Relaxed structures from a DFT study of the reaction O-Sn(NMe2)3* + H2O → O-Sn(NMe2)2(OH)* + HNMe2 (co-reactant's ligand exchange; following O-H* + Sn(NMe2)4 → O-Sn(NMe2)3* + HNMe2; the grafted Sn is bonded to one O and one OH of the surface) on hydroxylated rutile SnO2(110), with 4.7 terminal OH and 4.7 bridging OH per nm²

They can include metastable forms and reference structures, such as a clean host or a free molecule. Learned potentials proposed many of the starting structures, and made any amorphous part.

A slab (C6H43N3O109Sn49), relaxed in r2SCAN+rVV10 with the first 90 atoms held:
210
Lattice="11.7086 0 0 4.0184 10.9974 0 0 0 32.5" pbc="T T F"
H 0.828 0.143 6.003
H 3.453 1.976 6.006
H 6.062 3.806 6
H 8.692 5.643 6.003
H 11.317 7.475 6.007
H 13.927 9.304 6.001
O 2.922 1.295 6.444
O 5.537 3.125 6.444
O 8.164 4.962 6.444
O 10.786 6.794 6.445
O 13.402 8.622 6.445
O 4.319 10.459 6.444
H 6.565 1.755 6.693
H 9.187 3.588 6.692
H 11.807 5.422 6.694
H 2.718 7.256 6.695
H 5.341 9.089 6.694
H 7.963 10.921 6.693
O 7.095 1.01 7.107
O 9.716 2.843 7.107
O 12.337 4.676 7.109
O 3.249 6.51 7.108
O 5.871 8.343 7.108
O 8.492 10.176 7.108
O 9.669 0.12 8.24
O 12.29 1.953 8.241
O 3.202 3.786 8.242
O 5.824 5.618 8.24
O 8.445 7.452 8.241
O 11.066 9.284 8.242
Sn 2.659 1.777 8.392
Sn 5.279 3.61 8.392
Sn 7.901 5.443 8.391
Sn 10.522 7.275 8.392
Sn 13.143 9.109 8.392
Sn 4.056 10.942 8.392
Sn 8.5 1.793 8.464
Sn 11.122 3.626 8.466
Sn 2.034 5.459 8.466
Sn 4.655 7.292 8.465
Sn 7.277 9.125 8.466
Sn 9.898 10.958 8.466
O 4.719 1.633 8.638
O 7.339 3.466 8.635
O 9.961 5.299 8.638
O 12.582 7.132 8.638
O 3.494 8.965 8.635
O 6.116 10.798 8.637
O 7.262 0.776 9.745
O 9.883 2.609 9.745
O 12.504 4.442 9.746
O 3.417 6.274 9.746
O 6.038 8.107 9.745
O 8.659 9.94 9.746
O 11.658 0.071 10.449
O 5.192 3.738 10.449
O 7.813 5.57 10.449
O 2.571 1.904 10.45
O 10.434 7.403 10.45
O 13.056 9.236 10.45
Sn 1.314 0.911 11.747
O 5.114 1.058 11.712
Sn 3.936 2.744 11.747
O 7.735 2.891 11.712
Sn 6.556 4.577 11.747
O 10.356 4.724 11.713
Sn 9.178 6.41 11.747
O 12.977 6.557 11.713
Sn 11.799 8.243 11.747
O 3.89 8.39 11.713
Sn 14.42 10.076 11.748
O 6.511 10.223 11.714
Sn 7.173 0.904 11.802
Sn 9.794 2.737 11.802
Sn 12.415 4.57 11.802
Sn 3.328 6.403 11.802
Sn 5.949 8.236 11.802
Sn 8.57 10.069 11.802
O 9.226 0.759 11.857
O 11.847 2.592 11.857
O 2.76 4.425 11.858
O 5.381 6.258 11.858
O 8.002 8.091 11.858
O 10.623 9.924 11.857
O 2.657 1.782 13.054
O 5.278 3.615 13.054
O 7.899 5.448 13.054
O 10.52 7.28 13.054
O 13.141 9.114 13.054
O 4.054 10.947 13.054
O 9.741 2.807 13.845
O 12.37 4.64 13.844
O 3.283 6.47 13.849
O 5.903 8.302 13.85
O 7.12 0.972 13.85
O 8.523 10.138 13.853
O 12.261 1.995 15.05
Sn 11.696 0.015 15.1
O 9.644 0.165 15.054
Sn 2.607 1.845 15.095
Sn 5.228 3.684 15.09
Sn 11.087 3.678 15.141
O 3.172 3.825 15.052
Sn 7.855 5.519 15.095
O 5.802 5.665 15.056
Sn 10.475 7.351 15.11
O 8.422 7.497 15.055
Sn 13.093 9.184 15.111
O 11.039 9.328 15.057
Sn 5.841 0.009 15.165
O 4.666 1.696 15.187
Sn 8.464 1.844 15.152
O 7.289 3.533 15.191
O 9.911 5.366 15.185
Sn 13.711 5.511 15.152
O 12.533 7.198 15.195
Sn 4.622 7.345 15.156
O 3.443 9.028 15.19
Sn 7.244 9.176 15.155
O 6.063 10.857 15.185
O 9.831 2.693 16.445
O 12.431 4.537 16.441
O 7.216 0.843 16.451
O 3.363 6.354 16.452
O 5.979 8.2 16.458
O 8.596 10.012 16.471
O 2.525 1.931 17.149
O 5.142 3.804 17.138
O 11.627 0.123 17.162
O 7.788 5.649 17.154
O 10.398 7.477 17.18
O 13.02 9.308 17.177
O 5.072 1.117 18.243
O 7.681 2.951 18.244
O 10.3 4.797 18.297
O 12.944 6.625 18.311
O 3.828 8.43 18.302
O 6.458 10.269 18.346
Sn 1.279 0.96 18.444
Sn 3.903 2.781 18.411
Sn 6.531 4.62 18.39
Sn 7.129 0.968 18.505
Sn 9.74 2.814 18.496
Sn 12.363 4.646 18.49
Sn 3.289 6.444 18.511
Sn 9.145 6.474 18.454
Sn 5.874 8.314 18.511
Sn 11.792 8.297 18.47
Sn 8.525 10.135 18.538
Sn 14.408 10.135 18.46
O 11.818 2.647 18.645
O 2.712 4.422 18.551
O 5.382 6.299 18.619
O 9.204 0.819 18.652
O 7.957 8.129 18.713
O 10.598 9.959 18.673
O 2.706 1.741 19.798
O 5.311 3.589 19.774
O 7.907 5.395 19.809
O 10.557 7.248 19.823
O 13.181 9.148 19.79
O 4.106 10.95 19.799
H 3.293 1.002 20.171
H 5.842 2.841 20.182
H 8.45 4.628 20.186
H 11.093 6.498 20.218
O 9.418 3.294 20.444
O 6.852 1.452 20.456
O 12.144 5.133 20.455
O 3.191 6.42 20.505
O 5.504 8.586 20.515
O 8.332 10.725 20.462
H 13.711 8.905 20.647
H 6.243 0.801 20.841
H 2.401 5.916 20.756
H 8.869 2.611 20.857
H 11.626 4.459 20.915
H 12.016 2.366 21.007
H 5.555 7.714 21
H 7.713 10.229 21.052
H 6.251 5.723 21.263
H 4.708 5.996 21.265
O 5.558 6.219 21.715
Sn 4.632 10.24 21.667
H 13.363 10.975 21.899
C 12.017 2.356 22.094
N 14.544 9.223 22.07
H 1.261 2.795 22.44
H 11.21 3.023 22.436
H 12.52 9.539 22.499
N 6.534 10.124 22.531
C 13.46 10.101 22.542
N 11.79 1.025 22.585
H 3.826 7.467 22.719
H 6.573 8.012 22.721
H 2.671 1.215 22.778
H 13.785 7.447 22.912
C 2.968 8.079 22.981
C 3.022 0.293 23.239
H 4.118 0.29 23.187
H 8.072 8.836 23.155
C 6.976 8.902 23.194
H 13.604 10.44 23.573
C 11.725 0.987 24.026
H 14.776 8.405 24.026
H 2.742 0.303 24.301
H 6.688 8.887 24.256
H 10.802 1.469 24.385
H 4.031 10.955 24.401
H 0.858 1.508 24.508

A slab (C6H43N3O109Sn49), relaxed in r2SCAN+rVV10 with the first 90 atoms held:
210
Lattice="11.7086 0 0 4.0184 10.9974 0 0 0 32.5" pbc="T T F"
H 0.828 0.143 6.003
H 3.453 1.976 6.006
H 6.062 3.806 6
H 8.692 5.643 6.003
H 11.317 7.475 6.007
H 13.927 9.304 6.001
O 2.922 1.295 6.444
O 5.537 3.125 6.444
O 8.164 4.962 6.444
O 10.786 6.794 6.445
O 13.402 8.622 6.445
O 4.319 10.459 6.444
H 6.565 1.755 6.693
H 9.187 3.588 6.692
H 11.807 5.422 6.694
H 2.718 7.256 6.695
H 5.341 9.089 6.694
H 7.963 10.921 6.693
O 7.095 1.01 7.107
O 9.716 2.843 7.107
O 12.337 4.676 7.109
O 3.249 6.51 7.108
O 5.871 8.343 7.108
O 8.492 10.176 7.108
O 9.669 0.12 8.24
O 12.29 1.953 8.241
O 3.202 3.786 8.242
O 5.824 5.618 8.24
O 8.445 7.452 8.241
O 11.066 9.284 8.242
Sn 2.659 1.777 8.392
Sn 5.279 3.61 8.392
Sn 7.901 5.443 8.391
Sn 10.522 7.275 8.392
Sn 13.143 9.109 8.392
Sn 4.056 10.942 8.392
Sn 8.5 1.793 8.464
Sn 11.122 3.626 8.466
Sn 2.034 5.459 8.466
Sn 4.655 7.292 8.465
Sn 7.277 9.125 8.466
Sn 9.898 10.958 8.466
O 4.719 1.633 8.638
O 7.339 3.466 8.635
O 9.961 5.299 8.638
O 12.582 7.132 8.638
O 3.494 8.965 8.635
O 6.116 10.798 8.637
O 7.262 0.776 9.745
O 9.883 2.609 9.745
O 12.504 4.442 9.746
O 3.417 6.274 9.746
O 6.038 8.107 9.745
O 8.659 9.94 9.746
O 11.658 0.071 10.449
O 5.192 3.738 10.449
O 7.813 5.57 10.449
O 2.571 1.904 10.45
O 10.434 7.403 10.45
O 13.056 9.236 10.45
Sn 1.314 0.911 11.747
O 5.114 1.058 11.712
Sn 3.936 2.744 11.747
O 7.735 2.891 11.712
Sn 6.556 4.577 11.747
O 10.356 4.724 11.713
Sn 9.178 6.41 11.747
O 12.977 6.557 11.713
Sn 11.799 8.243 11.747
O 3.89 8.39 11.713
Sn 14.42 10.076 11.748
O 6.511 10.223 11.714
Sn 7.173 0.904 11.802
Sn 9.794 2.737 11.802
Sn 12.415 4.57 11.802
Sn 3.328 6.403 11.802
Sn 5.949 8.236 11.802
Sn 8.57 10.069 11.802
O 9.226 0.759 11.857
O 11.847 2.592 11.857
O 2.76 4.425 11.858
O 5.381 6.258 11.858
O 8.002 8.091 11.858
O 10.623 9.924 11.857
O 2.657 1.782 13.054
O 5.278 3.615 13.054
O 7.899 5.448 13.054
O 10.52 7.28 13.054
O 13.141 9.114 13.054
O 4.054 10.947 13.054
O 7.123 0.969 13.849
O 9.747 2.809 13.845
O 12.374 4.627 13.85
O 3.284 6.459 13.846
O 5.911 8.291 13.842
O 8.528 10.142 13.846
O 11.036 9.329 15.048
Sn 11.696 0.013 15.114
O 9.649 0.168 15.055
Sn 2.605 1.84 15.11
Sn 8.466 1.844 15.147
O 12.26 1.99 15.066
Sn 5.23 3.679 15.096
O 3.174 3.82 15.069
Sn 7.857 5.514 15.094
O 5.8 5.662 15.064
Sn 4.62 7.341 15.145
Sn 10.482 7.349 15.107
O 8.426 7.497 15.062
Sn 7.251 9.178 15.132
Sn 13.098 9.179 15.094
Sn 5.846 0.008 15.165
O 4.665 1.692 15.192
O 7.288 3.53 15.178
Sn 11.091 3.678 15.155
O 9.916 5.365 15.182
Sn 13.71 5.506 15.159
O 12.534 7.188 15.168
O 3.454 9.028 15.162
O 6.062 10.854 15.182
O 9.821 2.698 16.442
O 3.357 6.364 16.448
O 5.981 8.221 16.431
O 7.192 0.877 16.454
O 12.449 4.521 16.463
O 8.57 10.04 16.464
O 7.795 5.618 17.144
O 13.047 9.274 17.115
O 11.644 0.087 17.2
O 2.52 1.903 17.173
O 5.155 3.771 17.151
O 10.43 7.463 17.17
O 7.674 2.947 18.283
O 10.317 4.78 18.279
O 12.952 6.603 18.349
O 3.861 8.435 18.287
O 5.049 1.102 18.385
Sn 3.891 2.784 18.419
Sn 6.533 4.619 18.414
Sn 9.168 6.453 18.418
Sn 1.264 0.932 18.504
Sn 7.139 0.956 18.513
Sn 9.738 2.813 18.493
Sn 12.382 4.625 18.528
Sn 3.287 6.477 18.512
Sn 5.908 8.293 18.461
Sn 11.819 8.306 18.464
Sn 8.547 10.116 18.532
Sn 14.372 10.101 18.469
O 6.486 10.266 18.476
O 9.213 0.826 18.625
O 2.747 4.472 18.624
O 5.391 6.291 18.56
O 7.969 8.104 18.64
O 10.604 9.962 18.555
O 11.8 2.617 18.654
O 13.12 9.162 19.727
O 2.603 1.892 19.758
O 5.294 3.602 19.793
O 7.934 5.415 19.787
O 10.537 7.256 19.813
O 4.085 10.852 19.885
H 5.812 2.871 20.222
H 8.462 4.669 20.194
H 11.063 6.511 20.221
O 6.929 1.404 20.483
O 9.45 3.253 20.465
O 12.059 5.035 20.486
O 3.391 6.717 20.524
O 5.515 8.408 20.506
O 8.6 10.206 20.569
H 2.983 1.616 20.681
H 4.93 7.619 20.662
H 8.802 2.625 20.82
H 11.429 4.386 20.83
H 6.347 0.737 20.876
H 3.178 5.875 20.944
H 8.781 9.318 20.899
H 12.036 1.969 21.042
H 13.72 9.23 21.123
H 9.768 0.568 21.516
H 3.949 0.354 21.617
Sn 4.557 9.908 21.704
O 3.537 1.181 21.973
C 12.171 2.001 22.118
N 14.133 9.553 22.055
H 2.65 0.915 22.339
H 1.2 2.783 22.342
H 12.418 10.757 22.287
C 13.503 10.871 22.306
H 11.213 2.308 22.56
H 5.925 6.863 22.603
N 0.908 0.718 22.654
H 13.933 7.568 22.691
H 7.432 8.659 22.827
H 4.203 7.061 22.941
C 13.746 8.566 23.081
H 9.8 0.265 23.273
C 5.198 7.359 23.263
H 12.678 8.667 23.283
N 5.348 8.808 23.292
C 6.749 9.105 23.569
H 6.94 10.177 23.608
H 14.31 8.725 24
C 0.843 0.752 24.116
H 5.357 6.967 24.276
H 11.576 1.125 24.459
H 1.605 1.437 24.51
H 7.017 8.685 24.547
H 5.018 10.762 24.543

A slab (C6H43N3O109Sn49), relaxed in r2SCAN+rVV10 with the first 90 atoms held:
210
Lattice="11.7086 0 0 4.0184 10.9974 0 0 0 32.5" pbc="T T F"
H 0.828 0.143 6.003
H 3.453 1.976 6.006
H 6.062 3.806 6
H 8.692 5.643 6.003
H 11.317 7.475 6.007
H 13.927 9.304 6.001
O 2.922 1.295 6.444
O 5.537 3.125 6.444
O 8.164 4.962 6.444
O 10.786 6.794 6.445
O 13.402 8.622 6.445
O 4.319 10.459 6.444
H 6.565 1.755 6.693
H 9.187 3.588 6.692
H 11.807 5.422 6.694
H 2.718 7.256 6.695
H 5.341 9.089 6.694
H 7.963 10.921 6.693
O 7.095 1.01 7.107
O 9.716 2.843 7.107
O 12.337 4.676 7.109
O 3.249 6.51 7.108
O 5.871 8.343 7.108
O 8.492 10.176 7.108
O 9.669 0.12 8.24
O 12.29 1.953 8.241
O 3.202 3.786 8.242
O 5.824 5.618 8.24
O 8.445 7.452 8.241
O 11.066 9.284 8.242
Sn 2.659 1.777 8.392
Sn 5.279 3.61 8.392
Sn 7.901 5.443 8.391
Sn 10.522 7.275 8.392
Sn 13.143 9.109 8.392
Sn 4.056 10.942 8.392
Sn 8.5 1.793 8.464
Sn 11.122 3.626 8.466
Sn 2.034 5.459 8.466
Sn 4.655 7.292 8.465
Sn 7.277 9.125 8.466
Sn 9.898 10.958 8.466
O 4.719 1.633 8.638
O 7.339 3.466 8.635
O 9.961 5.299 8.638
O 12.582 7.132 8.638
O 3.494 8.965 8.635
O 6.116 10.798 8.637
O 7.262 0.776 9.745
O 9.883 2.609 9.745
O 12.504 4.442 9.746
O 3.417 6.274 9.746
O 6.038 8.107 9.745
O 8.659 9.94 9.746
O 11.658 0.071 10.449
O 5.192 3.738 10.449
O 7.813 5.57 10.449
O 2.571 1.904 10.45
O 10.434 7.403 10.45
O 13.056 9.236 10.45
Sn 1.314 0.911 11.747
O 5.114 1.058 11.712
Sn 3.936 2.744 11.747
O 7.735 2.891 11.712
Sn 6.556 4.577 11.747
O 10.356 4.724 11.713
Sn 9.178 6.41 11.747
O 12.977 6.557 11.713
Sn 11.799 8.243 11.747
O 3.89 8.39 11.713
Sn 14.42 10.076 11.748
O 6.511 10.223 11.714
Sn 7.173 0.904 11.802
Sn 9.794 2.737 11.802
Sn 12.415 4.57 11.802
Sn 3.328 6.403 11.802
Sn 5.949 8.236 11.802
Sn 8.57 10.069 11.802
O 9.226 0.759 11.857
O 11.847 2.592 11.857
O 2.76 4.425 11.858
O 5.381 6.258 11.858
O 8.002 8.091 11.858
O 10.623 9.924 11.857
O 2.657 1.782 13.054
O 5.278 3.615 13.054
O 7.899 5.448 13.054
O 10.52 7.28 13.054
O 13.141 9.114 13.054
O 4.054 10.947 13.054
O 9.744 2.809 13.849
O 12.359 4.637 13.843
O 3.278 6.476 13.84
O 5.902 8.309 13.845
O 7.121 0.973 13.85
O 8.525 10.142 13.852
O 9.648 0.165 15.046
O 12.26 1.994 15.048
O 3.174 3.826 15.048
O 5.798 5.666 15.037
O 8.417 7.496 15.04
Sn 11.697 0.017 15.107
Sn 2.605 1.848 15.102
Sn 5.229 3.687 15.098
Sn 7.852 5.517 15.099
Sn 13.704 5.508 15.132
Sn 4.626 7.348 15.143
Sn 10.47 7.352 15.099
Sn 7.246 9.176 15.15
Sn 13.094 9.188 15.108
O 11.04 9.332 15.056
Sn 5.843 0.015 15.169
O 4.666 1.7 15.19
Sn 8.467 1.844 15.151
O 7.287 3.531 15.193
Sn 11.082 3.676 15.162
O 9.91 5.365 15.181
O 12.531 7.2 15.194
O 3.445 9.028 15.186
O 6.063 10.859 15.193
O 12.463 4.513 16.438
O 3.367 6.342 16.422
O 7.225 0.847 16.454
O 9.827 2.675 16.459
O 5.983 8.197 16.453
O 8.589 10.015 16.464
O 11.624 0.129 17.177
O 2.514 1.941 17.161
O 5.145 3.822 17.152
O 7.76 5.651 17.151
O 10.37 7.493 17.153
O 13.025 9.328 17.173
O 5.073 1.127 18.2
O 10.308 4.805 18.188
O 12.93 6.625 18.246
O 7.683 2.949 18.296
O 3.83 8.442 18.254
Sn 3.903 2.787 18.41
Sn 6.532 4.628 18.439
Sn 9.142 6.466 18.437
Sn 11.772 8.296 18.422
O 6.452 10.261 18.391
Sn 1.273 0.954 18.472
Sn 7.125 0.972 18.51
Sn 9.743 2.829 18.521
Sn 12.355 4.652 18.49
Sn 3.276 6.453 18.452
Sn 5.881 8.299 18.509
Sn 8.529 10.141 18.526
Sn 14.409 10.137 18.48
O 11.825 2.642 18.648
O 2.723 4.455 18.635
O 5.353 6.292 18.623
O 10.602 9.958 18.636
O 9.202 0.815 18.708
O 7.954 8.137 18.707
O 2.714 1.745 19.802
O 5.299 3.576 19.79
O 7.931 5.417 19.788
O 10.562 7.247 19.785
O 13.175 9.073 19.814
O 4.101 10.912 19.837
H 3.326 1.012 20.154
H 5.816 2.838 20.216
H 8.501 4.664 20.188
H 11.1 6.492 20.183
H 13.694 8.341 20.241
O 9.557 3.499 20.411
O 12.056 5.118 20.438
O 3.067 6.869 20.414
O 8.396 10.772 20.428
O 6.772 1.318 20.474
O 5.402 8.447 20.525
H 6.048 0.713 20.729
H 4.686 7.786 20.662
H 11.38 4.502 20.773
H 2.597 6.157 20.868
H 11.968 2.283 21.058
H 9.297 2.826 21.103
H 7.732 10.344 21.063
H 8.231 1.258 21.675
Sn 4.698 10.172 21.716
C 11.969 2.228 22.144
H 9.739 1.15 22.217
O 8.919 1.694 22.211
H 6.978 8.049 22.217
N 6.695 10.136 22.337
H 13.417 10.105 22.443
H 1.244 2.559 22.507
H 11.232 2.951 22.517
N 11.599 0.894 22.592
N 3.41 8.876 22.587
H 13.084 8.398 22.735
H 2.715 1.2 22.786
H 4.85 7.364 22.882
C 7.227 8.879 22.874
H 8.32 8.954 22.925
C 13.77 9.224 22.975
H 3.177 6.852 23.103
C 3.097 0.258 23.178
H 4.192 0.317 23.176
C 3.878 7.682 23.259
H 6.861 8.666 23.888
C 11.563 0.846 24.051
H 13.678 9.418 24.055
H 2.771 0.153 24.221
H 3.969 7.83 24.347
H 10.708 1.428 24.416
H 15.462 10.818 24.406
H 0.76 1.266 24.51

A slab (C4H36N2O109Sn49), relaxed in r2SCAN+rVV10 with the first 90 atoms held:
200
Lattice="11.7086 0 0 4.0184 10.9974 0 0 0 32.5" pbc="T T F"
H 0.828 0.143 6.003
H 3.453 1.976 6.006
H 6.062 3.806 6
H 8.692 5.643 6.003
H 11.317 7.475 6.007
H 13.927 9.304 6.001
O 2.922 1.295 6.444
O 5.537 3.125 6.444
O 8.164 4.962 6.444
O 10.786 6.794 6.445
O 13.402 8.622 6.445
O 4.319 10.459 6.444
H 6.565 1.755 6.693
H 9.187 3.588 6.692
H 11.807 5.422 6.694
H 2.718 7.256 6.695
H 5.341 9.089 6.694
H 7.963 10.921 6.693
O 7.095 1.01 7.107
O 9.716 2.843 7.107
O 12.337 4.676 7.109
O 3.249 6.51 7.108
O 5.871 8.343 7.108
O 8.492 10.176 7.108
O 9.669 0.12 8.24
O 12.29 1.953 8.241
O 3.202 3.786 8.242
O 5.824 5.618 8.24
O 8.445 7.452 8.241
O 11.066 9.284 8.242
Sn 2.659 1.777 8.392
Sn 5.279 3.61 8.392
Sn 7.901 5.443 8.391
Sn 10.522 7.275 8.392
Sn 13.143 9.109 8.392
Sn 4.056 10.942 8.392
Sn 8.5 1.793 8.464
Sn 11.122 3.626 8.466
Sn 2.034 5.459 8.466
Sn 4.655 7.292 8.465
Sn 7.277 9.125 8.466
Sn 9.898 10.958 8.466
O 4.719 1.633 8.638
O 7.339 3.466 8.635
O 9.961 5.299 8.638
O 12.582 7.132 8.638
O 3.494 8.965 8.635
O 6.116 10.798 8.637
O 7.262 0.776 9.745
O 9.883 2.609 9.745
O 12.504 4.442 9.746
O 3.417 6.274 9.746
O 6.038 8.107 9.745
O 8.659 9.94 9.746
O 11.658 0.071 10.449
O 5.192 3.738 10.449
O 7.813 5.57 10.449
O 2.571 1.904 10.45
O 10.434 7.403 10.45
O 13.056 9.236 10.45
Sn 1.314 0.911 11.747
O 5.114 1.058 11.712
Sn 3.936 2.744 11.747
O 7.735 2.891 11.712
Sn 6.556 4.577 11.747
O 10.356 4.724 11.713
Sn 9.178 6.41 11.747
O 12.977 6.557 11.713
Sn 11.799 8.243 11.747
O 3.89 8.39 11.713
Sn 14.42 10.076 11.748
O 6.511 10.223 11.714
Sn 7.173 0.904 11.802
Sn 9.794 2.737 11.802
Sn 12.415 4.57 11.802
Sn 3.328 6.403 11.802
Sn 5.949 8.236 11.802
Sn 8.57 10.069 11.802
O 9.226 0.759 11.857
O 11.847 2.592 11.857
O 2.76 4.425 11.858
O 5.381 6.258 11.858
O 8.002 8.091 11.858
O 10.623 9.924 11.857
O 2.657 1.782 13.054
O 5.278 3.615 13.054
O 7.899 5.448 13.054
O 10.52 7.28 13.054
O 13.141 9.114 13.054
O 4.054 10.947 13.054
O 7.124 0.968 13.848
O 9.745 2.807 13.846
O 12.365 4.64 13.847
O 3.279 6.469 13.845
O 5.907 8.3 13.845
O 8.531 10.135 13.848
Sn 11.699 0.018 15.1
O 9.644 0.166 15.052
Sn 2.608 1.846 15.111
O 12.265 1.997 15.051
Sn 5.226 3.68 15.106
O 3.174 3.825 15.054
Sn 7.85 5.513 15.096
O 5.794 5.662 15.058
Sn 4.622 7.345 15.145
Sn 10.475 7.347 15.097
O 8.42 7.494 15.052
Sn 7.249 9.177 15.145
Sn 13.1 9.184 15.102
O 11.044 9.328 15.063
Sn 5.846 0.01 15.161
O 4.666 1.693 15.192
Sn 8.463 1.845 15.15
O 7.283 3.529 15.181
Sn 11.088 3.677 15.156
O 9.91 5.362 15.184
Sn 13.708 5.508 15.151
O 12.534 7.197 15.19
O 3.449 9.028 15.169
O 6.069 10.858 15.183
O 9.821 2.69 16.446
O 3.366 6.354 16.442
O 5.978 8.212 16.445
O 7.193 0.871 16.453
O 12.452 4.522 16.453
O 8.592 10.025 16.462
O 7.763 5.622 17.146
O 11.645 0.114 17.154
O 2.528 1.936 17.175
O 5.134 3.779 17.17
O 10.394 7.462 17.151
O 13.058 9.295 17.159
O 7.673 2.948 18.265
O 10.308 4.791 18.265
O 12.939 6.612 18.283
O 3.854 8.441 18.272
O 5.043 1.089 18.361
Sn 6.517 4.619 18.432
Sn 9.144 6.444 18.42
Sn 11.792 8.284 18.408
O 6.507 10.281 18.44
Sn 1.261 0.953 18.477
Sn 7.127 0.971 18.512
Sn 3.887 2.772 18.469
Sn 9.732 2.814 18.5
Sn 12.37 4.631 18.514
Sn 3.288 6.467 18.492
Sn 5.901 8.316 18.489
Sn 8.56 10.1 18.526
Sn 14.418 10.134 18.465
O 9.2 0.804 18.645
O 11.79 2.643 18.631
O 2.742 4.474 18.646
O 5.363 6.299 18.646
O 7.963 8.098 18.624
O 10.648 9.957 18.568
O 2.565 1.877 19.79
O 5.306 3.573 19.809
O 7.921 5.411 19.787
O 10.541 7.27 19.788
O 13.179 9.064 19.805
O 4.088 10.888 19.79
H 5.838 2.832 20.221
H 8.455 4.655 20.192
H 11.068 6.527 20.207
H 13.706 8.316 20.206
O 9.44 3.33 20.443
O 6.889 1.424 20.47
O 12.105 5.131 20.46
O 3.081 6.947 20.462
O 5.574 8.522 20.521
O 8.685 10.177 20.549
H 2.666 1.276 20.627
H 4.99 7.78 20.771
H 6.333 0.739 20.874
H 8.914 2.652 20.892
H 11.571 4.456 20.902
H 2.577 6.26 20.92
H 9.034 9.333 20.859
H 9.646 0.704 21.276
H 11.696 2.297 21.36
H 7.314 10.639 21.35
O 2.516 0.183 21.64
Sn 4.813 10.193 21.73
C 9.898 0.484 22.323
C 11.785 1.969 22.407
H 13.562 10.468 22.532
N 11.314 0.609 22.633
H 6.34 7.57 22.64
H 1.117 2.068 22.717
H 4.787 6.719 22.787
H 9.324 1.174 22.956
H 11.18 2.657 23.012
C 5.41 7.526 23.205
N 4.746 8.815 23.23
H 14.529 8.138 23.864
H 5.655 7.24 24.235
C 3.626 8.831 24.152
H 14.931 9.838 24.236
H 3.976 8.525 25.146
